Relaxed structures: amorphous Ti88Mg12 oxide

A learned potential made each cell by melting and quenching, and DFT then relaxed it at 0 K.

A cell of the glass, with its volume free (Mg4O66Ti31), relaxed in r2SCAN+rVV10:
101
Lattice="10.3516 0 0 0 10.3516 0 0 0 10.3516" pbc="T T T"
Ti 5.745 0.283 0.132
O 6.259 2.382 0.124
Ti 8.155 2.644 0.088
O 1.335 2.951 0.069
Ti 4.827 3.622 0.105
Ti 0.976 4.962 0.085
O 0.433 0.19 0.205
Ti 5.761 6.923 0.246
Mg 10.25 8.35 0.23
O 6.374 8.804 0.261
O 10.095 6.33 0.489
O 5.122 5.318 0.712
Ti 2.418 9.901 0.771
O 8.691 9.304 1.14
O 8.724 4.033 1.222
O 8.469 1.461 1.365
O 3.699 3.11 1.383
O 7.455 6.548 1.351
O 3.247 8.553 1.691
Ti 1.855 2.72 1.829
O 6.176 0.397 1.905
O 1.309 4.568 1.94
Ti 8.991 5.814 1.927
Ti 9.938 0.323 1.956
O 2.46 0.888 2.045
O 0.779 9.07 2.008
Ti 7.526 8.358 2.09
O 0.214 2.014 2.422
O 5.596 7.699 2.369
O 9.113 7.471 2.876
Mg 8.935 2.968 3.044
O 1.392 6.788 3.074
Ti 4.069 8.106 3.209
Ti 2.287 5.275 3.522
O 3.966 6.073 3.506
Ti 5.98 0.43 3.64
O 9.234 4.886 3.685
Ti 0.475 8.233 3.65
O 7.223 9.223 3.747
Mg 3.233 1.202 3.815
O 6.49 4.478 3.825
O 4.366 9.879 3.795
O 9.741 10.102 3.806
O 2.163 3.194 3.875
O 4.987 2.011 4.038
O 7.515 1.821 4.067
Ti 5.509 5.798 4.673
O 2.045 8.796 4.656
O 9.852 2.133 4.941
O 7.351 6.687 4.909
Ti 6.123 3.079 4.953
Ti 8.646 0.678 5.141
O 1.935 5.516 5.247
O 5.02 7.697 5.201
O 10.121 7.148 5.333
O 2.063 1.036 5.362
O 4.631 4.296 5.39
Ti 8.983 5.589 5.35
Ti 1.225 2.61 5.456
Ti 7.018 8.44 5.488
O 6.469 0.085 5.573
O 8.616 9.17 6.081
Ti 2.369 9.674 6.224
O 7.786 4.209 6.286
O 10.264 4.347 6.261
O 8.196 1.495 6.781
O 5.551 2.512 6.768
O 2.464 3.431 6.816
O 5.728 5.837 6.772
O 4.032 0.156 6.864
Ti 1.515 5.26 6.987
O 0.731 9.604 7.042
Ti 5.675 0.69 7.131
Ti 9.877 7.944 7.099
Ti 4.785 7.435 7.173
O 3.09 8.173 7.191
O 0.438 2.024 7.342
Ti 9.094 2.96 7.349
O 8.619 6.573 7.265
O 6.261 8.507 7.28
Ti 4.451 4.161 7.354
O 3.318 5.689 7.612
O 0.958 6.882 7.834
Ti 7.273 5.299 8.001
Ti 1.918 2.667 8.599
O 0.853 4.365 8.613
Ti 0.13 0.374 8.685
O 5.737 4.39 8.686
O 6.491 0.296 8.763
O 1.942 0.861 8.814
O 8.335 3.99 8.79
O 9.398 8.945 8.762
Ti 2.615 7.277 8.939
Mg 7.415 8.765 8.897
O 3.701 3.167 8.954
O 9.196 1.712 9.131
O 7.01 6.681 9.232
O 4.499 7.431 9.172
O 1.77 8.563 9.808
O 2.428 5.902 10.177
O 4.019 0.135 10.306

A cell of the glass, with its volume free (Mg4O64Ti30), relaxed in r2SCAN+rVV10:
98
Lattice="10.4746 0 0 0 10.4746 0 0 0 10.4746" pbc="T T T"
O 7.015 2.026 0.083
O 1.061 5.312 0.199
O 4.404 0.518 0.285
O 7.256 6.041 0.454
O 10.083 1.166 0.666
O 9.128 4.096 0.677
O 0.048 8.736 0.67
O 3.657 3.86 0.983
Ti 0.568 6.898 1.04
Mg 5.709 8.76 1.262
O 1.178 3.122 1.531
O 2.227 7.437 1.48
O 1.955 0.388 1.614
O 4.962 6.73 1.648
Ti 9.955 2.884 1.728
Ti 6.666 1.779 1.807
O 6.223 3.968 1.812
Ti 3.692 0.436 1.93
Ti 0.284 10.062 1.874
O 6.65 10.439 2.01
Ti 6.643 5.955 2.142
O 4.849 1.917 2.508
O 7.071 7.897 2.546
O 4.188 9.2 2.51
Ti 4.44 3.784 2.593
O 10.241 6.512 2.604
O 8.25 2.179 2.702
Ti 3.461 6.898 2.665
O 9.13 10.09 2.802
O 2.909 5.207 3.161
O 0.876 9.254 3.442
Ti 7.548 9.367 3.435
O 9.961 3.803 3.538
O 7.853 5.581 3.562
O 5.329 5.185 3.746
Ti 9.715 5.539 4.016
O 3.189 0.361 4.297
O 10.453 1.312 4.33
O 3.515 3.083 4.262
O 3.613 7.535 4.412
Ti 8.915 2.325 4.498
Ti 4.224 9.304 4.517
O 5.993 9.706 4.585
Ti 10.223 9.968 4.652
O 8.689 8.764 4.939
Ti 2.532 4.529 4.972
Ti 6.556 5.175 5.031
O 7.982 0.792 5.083
O 7.499 3.512 5.089
O 0.984 5.667 5.103
Ti 3.358 1.658 5.568
O 6.538 6.92 5.589
O 9.141 6.231 5.735
O 5.124 1.466 5.809
O 1.897 3.06 6.121
O 0.882 9.787 6.081
Ti 6.578 0.434 6.244
O 3.637 5.119 6.231
O 9.505 3.261 6.268
Mg 3.739 7.053 6.37
O 4.009 9.054 6.418
Ti 7.939 7.706 6.464
Ti 0.356 6.569 6.711
O 6.162 4.474 6.823
O 6.857 9.203 7.003
Ti 7.716 3.447 7.093
O 1.925 7.535 7.116
O 2.856 0.785 7.224
Ti 0.49 3.137 7.336
O 9.764 7.987 7.434
Ti 2.081 9.453 7.368
O 7.436 1.719 7.471
O 0.035 1.456 7.81
O 0.27 5.147 7.804
Ti 4.471 4.395 8.045
O 4.872 6.978 8.011
O 7.59 6.823 8.116
Ti 5.049 8.886 8.216
O 5.56 0.268 8.305
O 4.502 2.621 8.254
O 8.339 4.173 8.689
Ti 3.918 0.991 8.936
O 2.851 4.533 8.87
O 3.459 9.458 8.876
O 0.891 9.814 8.907
Mg 7.279 0.703 9.191
Ti 9.846 8.661 9.214
O 0.418 3.248 9.341
Ti 6.305 6.606 9.285
O 5.612 4.832 9.402
O 8.581 9.778 9.379
Ti 0.609 1.195 9.532
Ti 9.868 4.937 9.584
O 2.327 1.815 9.743
O 5.934 8.392 9.832
O 9.8 6.786 9.898
Ti 2.173 3.771 10.41
Mg 7.131 3.997 10.423

A cell of the glass, with its volume free (Mg4O64Ti30), relaxed in r2SCAN+rVV10:
98
Lattice="10.257 0 0 0 10.257 0 0 0 10.257" pbc="T T T"
O 6.161 9.51 0.102
O 0.175 2.59 0.218
Ti 3.294 6.404 0.203
Ti 4.227 3.204 0.338
O 8.292 4.575 0.534
Ti 6.628 5.547 0.479
Ti 7.979 8.717 0.549
O 3.31 4.692 0.812
Ti 1.314 1.46 1.031
O 0.962 9.807 0.995
O 5.103 6.7 1.119
O 9.515 8.005 1.32
Ti 5.017 8.711 1.337
O 8.344 0.039 1.438
Mg 7.049 1.611 1.405
O 0.221 5.224 1.381
O 2.897 2.208 1.46
O 5.472 2.912 1.65
O 3.519 9.759 1.764
Ti 0.704 6.937 1.978
O 2.553 7.233 2.059
O 6.829 8.211 2.143
O 7.048 5.447 2.398
Ti 9.881 9.764 2.403
O 5.845 0.271 2.545
Ti 8.993 4.769 2.467
O 0.071 1.284 2.555
O 7.951 2.96 2.682
Mg 4.1 1.332 2.852
Ti 2.854 8.787 3.239
Ti 6.007 6.825 3.29
O 4.661 8.132 3.312
O 0.93 8.613 3.347
O 9.633 6.376 3.399
Ti 6.139 3.808 3.476
O 10.004 3.874 3.774
O 4.84 5.325 3.773
O 8.719 9.199 3.815
Ti 6.795 9.698 3.843
O 2.582 0.37 3.866
Ti 9.032 2.177 4.166
O 5.164 2.432 4.247
O 1.992 5.825 4.158
O 7.486 1.065 4.546
O 7.055 7.505 4.564
O 7.138 4.315 4.76
O 0.155 1.111 4.98
Ti 0.534 5.203 5.012
Ti 3.605 5.767 5.141
Ti 8.953 7.724 5.056
O 2.883 8.661 5.298
O 5.51 9.873 5.288
Ti 1.499 10.023 5.273
O 9.287 5.989 5.798
Ti 5.807 1.709 5.894
O 8.985 2.805 5.885
O 0.146 8.733 5.894
O 1.161 3.754 6.011
O 4.66 6.978 5.952
O 3.781 4.491 6.366
Ti 4.503 8.743 6.35
Mg 8.025 4.5 6.513
O 4.215 1.781 6.599
Ti 0.363 2.097 6.648
O 8.151 8.47 6.602
O 1.818 0.719 6.747
O 1.633 6.106 6.678
O 6.554 3.054 7.053
O 6.635 0.631 7.432
O 6.833 5.786 7.462
Ti 2.269 4.401 7.648
O 9.464 0.868 7.671
Ti 9.617 9.233 7.658
Mg 5.268 4.481 7.783
O 5.822 8.38 7.848
O 3.876 9.84 7.81
Ti 7.367 7.358 8
Ti 3.136 1.546 8.125
Ti 7.848 1.985 8.137
O 1.513 2.665 8.063
O 9.5 7.083 8.188
O 8.927 3.615 8.252
Ti 0.982 6.838 8.301
O 1.154 8.818 8.344
O 3.635 3.406 8.648
O 3.197 5.985 8.689
Ti 5.533 10.168 8.725
O 0.871 5.015 8.902
O 8.42 9.173 9.071
O 4.623 1.379 9.463
O 2.149 0.746 9.612
O 7.39 1.807 9.748
O 5.654 4.465 9.749
Ti 9.799 4.098 9.789
O 7.325 7.009 9.897
Ti 2.134 9.179 9.914
O 3.806 8.358 10.039
O 1.463 7.219 10.226

A cell of the glass, with its volume free (Mg4O64Ti30), relaxed in r2SCAN+rVV10:
98
Lattice="10.3811 0 0 0 10.3811 0 0 0 10.3811" pbc="T T T"
O 7.521 7.523 0.111
O 0.795 4.903 0.248
O 6.964 4.974 0.204
O 10.286 9.325 0.182
O 0.921 2.373 0.448
Ti 2.426 3.732 0.382
Ti 6.166 8.778 0.383
O 4.467 4.201 0.577
Ti 6.137 3.41 0.768
O 5.007 7.261 0.855
O 7.658 10.008 0.976
O 2.419 0.011 1.128
O 2.862 5.645 1.151
Ti 9.477 2.743 1.305
Ti 8.425 6.095 1.302
O 7.587 2.29 1.634
O 9.894 7.19 1.64
Ti 1.197 6.371 1.787
Ti 9.349 9.498 1.795
O 5.365 9.619 1.804
O 8.988 4.466 1.86
O 9.71 0.935 2.009
O 5.023 1.851 2.024
O 2.202 7.848 2.088
Ti 6.521 0.725 2.156
O 2.784 3.313 2.182
O 5.913 4.376 2.587
Ti 4.163 4.689 2.574
Mg 4.548 7.903 2.698
Ti 2.163 9.582 2.728
O 7.588 6.429 2.922
O 0.189 2.959 3.022
O 8.315 8.95 3.234
Ti 3.653 1.998 3.29
O 0.391 9.587 3.259
O 1.254 5.486 3.372
O 2.076 1.041 3.509
O 3.94 6.233 3.61
Ti 0.19 1.118 3.849
O 6.472 0.527 3.93
Mg 7.332 4.569 3.919
O 3.642 9.311 3.868
O 4.028 3.541 4.222
O 5.864 8.243 4.247
Ti 7.62 7.693 4.258
O 8.858 1.516 4.382
Ti 0.5 4.108 4.405
O 4.324 1.205 4.94
O 9.194 4.636 4.888
Ti 5.128 9.814 4.92
O 6.644 3.005 5.039
O 1.478 7.597 4.968
Ti 2.766 6.386 5.065
O 0.814 2.5 5.36
O 6.867 5.999 5.383
Ti 7.525 1.411 5.498
O 9.126 7.444 5.482
O 0.206 0.098 5.761
O 1.992 4.847 5.798
Ti 4.982 2.711 5.915
O 7.254 9.914 5.958
Ti 0.39 8.658 6.065
Ti 8.76 5.787 6.336
O 4.005 6.936 6.348
O 4.694 4.457 6.636
O 4.872 9.435 6.742
Ti 5.589 6.003 6.776
Ti 0.182 1.725 6.939
O 8.808 2.022 6.962
O 1.968 8.882 7.013
O 6.055 1.678 7.109
O 3.46 2.398 7.182
Ti 2.602 3.952 7.402
O 10.088 5.419 7.428
O 7.476 5.062 7.617
O 7.013 7.581 7.628
Ti 6.678 9.34 7.611
O 9.934 8.398 7.715
O 0.925 3.217 7.941
Ti 3.427 8.885 7.963
O 0.469 0.67 8.562
Mg 7.631 2.029 8.6
O 7.982 10.338 8.604
Mg 4.577 1.483 8.68
O 5.343 6.052 8.734
O 3.113 0.053 8.81
Ti 9.673 9.661 8.918
O 2.887 4.781 8.982
Ti 10.135 4.484 9.145
Ti 7.25 6.117 9.129
O 3.111 7.57 9.227
O 5.531 9.429 9.198
O 6.069 2.278 9.747
O 9.065 5.863 9.68
O 9.044 3.087 9.759
O 3.158 2.238 9.904
Ti 1.891 0.92 10.042
Ti 3.984 6.247 10.024

A cell of the glass, with its volume free (Mg4O64Ti30), relaxed in r2SCAN+rVV10:
98
Lattice="10.3274 0 0 0 10.3274 0 0 0 10.3274" pbc="T T T"
O 1.299 3.04 0.078
Ti 1.382 4.971 0.076
O 2.877 1.042 0.407
O 5.124 2.842 0.648
O 1.721 6.86 0.619
O 9.888 8.592 0.647
O 3.363 5.057 0.808
Ti 3.624 6.999 0.818
O 5.832 7.608 0.845
Ti 6.923 3.741 1.112
O 2.957 8.824 1.06
O 7.819 10.031 1.099
Ti 1.147 1.927 1.544
Ti 1.042 8.453 1.518
Ti 6.521 8.951 1.842
O 8.31 4.862 1.889
Ti 3.402 0.029 1.981
Ti 4.149 3.895 2.011
O 1.2 0.074 2.145
O 0.838 4.706 2.08
O 5.163 10.088 2.129
O 9.904 2.358 2.328
O 5.7 4.764 2.265
Mg 8.457 1.002 2.465
O 2.691 2.435 2.467
O 7.254 2.636 2.505
O 3.798 7.018 2.685
Ti 9.727 4.218 2.879
Mg 7.156 5.83 3.335
O 0.797 8.143 3.347
O 4.843 2.279 3.388
O 7.005 7.964 3.396
O 3.417 4.486 3.699
O 3.003 9.993 3.737
O 9.448 10.174 3.813
O 7.257 0.842 4.045
O 9.348 5.827 4.045
Ti 0.918 10.148 4.239
Ti 6.459 2.533 4.323
Ti 3.708 6.286 4.284
Ti 3.304 2.672 4.429
O 1.544 1.635 4.483
O 5.6 6.209 4.599
Ti 0.298 6.97 4.739
O 5.424 9.672 4.672
O 9.821 3.433 4.841
O 7.283 4.195 4.797
O 1.976 6.3 5.006
Ti 6.132 8.116 5.088
Ti 8.354 0.264 5.404
O 5.026 3.485 5.452
O 4.091 7.849 5.495
Ti 3.786 9.875 5.47
O 1.872 9.462 5.748
O 3.779 1.338 5.81
Ti 0.588 2.414 5.881
Ti 8.841 4.847 5.88
O 10.03 8.15 5.946
O 10.11 0.672 5.996
O 2.215 3.572 6.006
O 7.712 6.256 6.047
O 7.5 1.839 6.191
O 7.429 9.132 6.161
Ti 5.882 5.112 6.251
O 0.123 5.586 6.459
O 3.883 5.584 6.622
Ti 1.973 5.292 6.872
Mg 4.322 2.777 7.116
Mg 8.471 7.824 7.253
O 5.829 6.85 7.385
Ti 1.018 8.926 7.365
O 4.627 9.32 7.356
O 8.648 3.903 7.546
Ti 4.033 7.454 7.467
O 2.114 7.425 7.554
O 0.559 2.42 7.738
O 6.156 4.025 7.662
Ti 7.377 2.419 7.984
O 5.604 1.645 8.174
O 1.806 10.238 8.303
O 9.738 8.973 8.352
Ti 6.078 10.05 8.397
O 7.864 0.691 8.614
O 3.194 2.354 8.618
O 1.963 4.98 8.63
O 8.102 6.5 8.61
Ti 1.475 1.601 8.99
O 7.098 8.658 9.042
Ti 8.429 4.86 9.216
O 4.305 7.076 9.331
Ti 6.337 6.925 9.362
Ti 4.397 1.625 9.813
Ti 9.06 9.92 9.818
O 7.775 3.082 9.859
O 5.145 10.251 9.886
O 9.983 5.205 9.989
O 10.322 0.841 10.17
O 6.709 5.308 10.154

A cell of the glass, with its volume free (Mg5O65Ti30), relaxed in r2SCAN+rVV10:
100
Lattice="10.3205 0 0 0 10.3205 0 0 0 10.3205" pbc="T T T"
Ti 8.284 0.06 0.131
Ti 5.131 4.662 0.085
O 5.629 2.814 0.247
O 2.237 6.612 0.22
O 2.058 9.381 0.239
Ti 2.152 4.654 0.274
Ti 5.027 0.872 0.45
Ti 7.442 7.387 0.537
O 8.893 1.833 0.678
O 6.104 6.165 0.773
O 1.531 2.895 0.911
Ti 0.601 7.183 0.971
O 9.005 6.638 1.23
O 6.736 0.61 1.309
O 8.955 9.306 1.324
O 3.824 4.746 1.541
O 7.894 4.112 1.65
O 0.713 5.391 1.664
O 3.871 8.269 1.651
O 3.931 0.694 1.87
Ti 7.706 2.322 2.034
Ti 2.436 9.538 2.022
O 6.626 8.201 2.064
Ti 9.244 5.063 2.336
O 1.025 8.263 2.374
O 1.165 0.589 2.452
Ti 1.34 2.425 2.65
O 5.857 2.5 2.723
Ti 5.128 7.314 2.744
O 10.025 3.375 3.021
Mg 9.873 9.606 2.997
O 3.043 2.882 3.128
Mg 7.017 9.883 3.071
O 8.578 1.124 3.285
Ti 4.016 4.749 3.378
O 5.659 5.664 3.433
O 3.314 6.542 3.441
Ti 4.551 1.793 3.628
O 8.622 5.884 3.858
O 2.954 9.545 3.992
O 5.586 0.318 4.232
O 8.209 8.867 4.256
O 7.658 3.183 4.447
O 5.452 8.143 4.354
O 0.91 1.909 4.608
Ti 9.369 2.336 4.629
Mg 7.149 7.076 4.729
O 4.842 3.547 4.807
O 2.662 4.693 4.806
O 0.3 9.51 4.815
O 0.561 6.608 4.929
Ti 1.733 0.306 5.034
Ti 2.32 6.553 5.026
O 3.49 1.178 5.349
Ti 4.425 9.582 5.268
Ti 9.399 5.706 5.57
Ti 6.555 3.72 5.702
O 9.9 3.916 5.75
Ti 9.045 9.248 5.825
O 3.399 7.887 5.89
O 9.156 1.016 5.975
O 7.345 5.319 6.049
O 8.561 7.4 6.3
Ti 3.558 4.164 6.394
O 4.837 5.439 6.771
O 1.971 10.272 6.815
O 2.416 5.767 6.953
O 7.2 2.621 7.083
O 4.668 2.784 7.115
O 2.158 3.025 7.123
O 7.632 9.844 7.097
O 4.705 10.227 7.074
O 5.755 7.857 7.331
O 10.27 8.816 7.322
O 10.077 5.702 7.437
Ti 3.216 1.327 7.536
Ti 3.773 6.95 7.469
Ti 0.522 3.916 7.558
Ti 8.431 1.255 7.701
Mg 6.549 6.043 7.781
O 9.712 2.64 8.13
Ti 9.429 7.25 8.147
Ti 6.107 9.395 8.148
O 2.666 8.307 8.39
Ti 5.837 2.626 8.585
Ti 1.18 9.546 8.581
O 6.204 4.417 8.836
O 1.777 0.979 8.877
O 9.558 0.287 9.039
O 6.929 1.055 8.979
O 7.973 6.639 9.018
O 4.251 1.54 9.109
O 4.514 6.78 9.226
O 0.915 4.353 9.276
O 3.568 4.362 9.451
O 0.124 7.894 9.575
O 7.276 8.904 9.675
O 4.861 9.537 9.82
Mg 0.301 2.045 9.861
Ti 3.55 8.071 10.085
